Relaxed surfaces of MgKAs (P4/nmm)

Miller indices refer to the conventional cell with roughly a = 4.5 Å, c = 7.5 Å. A slab's termination, or an adsorbate's site, needn't be the most stable one. Unless it was free, the lattice is the bulk crystal's, which may come from another functional.

A (100) slab (8 As, 8 K and 8 Mg atoms), relaxed in r2SCAN+rVV10:
24
Lattice="4.4534 0 0 0 7.5357 0 0 0 31.1467" pbc="T T F"
K 3.34 4.961 7.431
As 3.34 1.7 7.671
Mg 1.113 0.535 7.756
As 1.113 6.218 9.759
Mg 3.34 0.168 9.851
K 1.113 2.934 10.011
Mg 1.113 0.073 12.135
K 3.34 4.913 12.104
As 3.34 1.531 12.209
Mg 3.34 0.029 14.439
As 1.113 6.094 14.388
K 1.113 2.74 14.476
K 3.34 4.796 16.671
Mg 1.113 7.507 16.708
As 3.34 1.442 16.759
As 1.113 6.005 18.938
K 1.113 2.623 19.043
Mg 3.34 7.463 19.012
K 3.34 4.602 21.136
Mg 1.113 7.368 21.296
As 3.34 1.318 21.388
Mg 3.34 7.001 23.391
As 1.113 5.836 23.476
K 1.113 2.575 23.716

A (100) slab (16 As, 16 K and 16 Mg atoms), relaxed in r2SCAN+rVV10:
48
Lattice="4.4534 0 0 0 15.0714 0 0 0 33.3734" pbc="T T F"
K 3.34 4.6 7.373
As 3.34 1.433 7.799
Mg 1.113 0.169 7.879
As 1.113 6.135 9.531
K 1.113 10.432 9.624
Mg 3.34 7.329 9.856
K 1.113 2.711 10.008
Mg 3.34 15.01 9.973
As 1.113 13.599 10.063
Mg 1.113 7.54 11.933
As 3.34 9.021 11.869
K 3.34 4.73 12.084
K 3.34 12.391 12.233
Mg 1.113 0.005 12.282
As 3.34 1.466 12.347
As 1.113 6.099 14.209
Mg 3.34 7.557 14.233
K 1.113 10.292 14.275
K 1.113 2.707 14.542
Mg 3.34 0.012 14.575
As 1.113 13.613 14.605
Mg 1.113 7.545 16.518
As 3.34 9.015 16.482
K 3.34 4.826 16.574
K 3.34 12.361 16.799
Mg 1.113 0.009 16.856
As 3.34 1.48 16.892
As 1.113 6.077 18.768
Mg 3.34 7.548 18.799
K 1.113 10.243 18.832
Mg 3.34 0.022 19.141
K 1.113 2.757 19.099
As 1.113 13.635 19.165
As 3.34 9.001 21.027
K 3.34 4.856 21.141
Mg 1.113 7.54 21.092
K 3.34 12.266 21.289
Mg 1.113 0.004 21.44
As 3.34 1.485 21.505
As 1.113 6.063 23.311
Mg 3.34 7.474 23.4
K 1.113 10.247 23.365
Mg 3.34 14.865 23.518
K 1.113 2.896 23.75
As 1.113 13.671 23.842
Mg 1.113 7.705 25.495
As 3.34 8.968 25.575
K 3.34 12.135 26

A (100) slab (12 As, 12 K and 12 Mg atoms), relaxed in r2SCAN+rVV10 with the first 12 atoms held:
36
Lattice="4.4534 0 0 0 7.5357 0 0 0 40.0535" pbc="T T F"
Mg 1.113 0 16.687
As 3.34 1.476 16.687
K 3.34 4.819 16.687
Mg 3.34 0 18.913
K 1.113 2.717 18.913
As 1.113 6.06 18.913
Mg 1.113 0 21.14
As 3.34 1.476 21.14
K 3.34 4.819 21.14
Mg 3.34 0 23.367
K 1.113 2.717 23.367
As 1.113 6.06 23.367
K 3.34 4.931 7.4
As 3.34 1.662 7.63
Mg 1.113 0.498 7.719
As 1.113 6.188 9.731
Mg 3.34 0.139 9.816
K 1.113 2.905 9.961
Mg 1.113 0.055 12.103
K 3.34 4.897 12.082
As 3.34 1.512 12.163
Mg 3.34 0.026 14.402
K 1.113 2.744 14.417
As 1.113 6.093 14.377
K 3.34 4.792 25.636
As 3.34 1.443 25.677
Mg 1.113 7.51 25.652
As 1.113 6.024 27.89
K 1.113 2.639 27.971
Mg 3.34 7.48 27.95
K 3.34 4.631 30.092
Mg 1.113 7.396 30.237
As 3.34 1.347 30.323
Mg 3.34 7.037 32.334
As 1.113 5.874 32.424
K 1.113 2.605 32.653
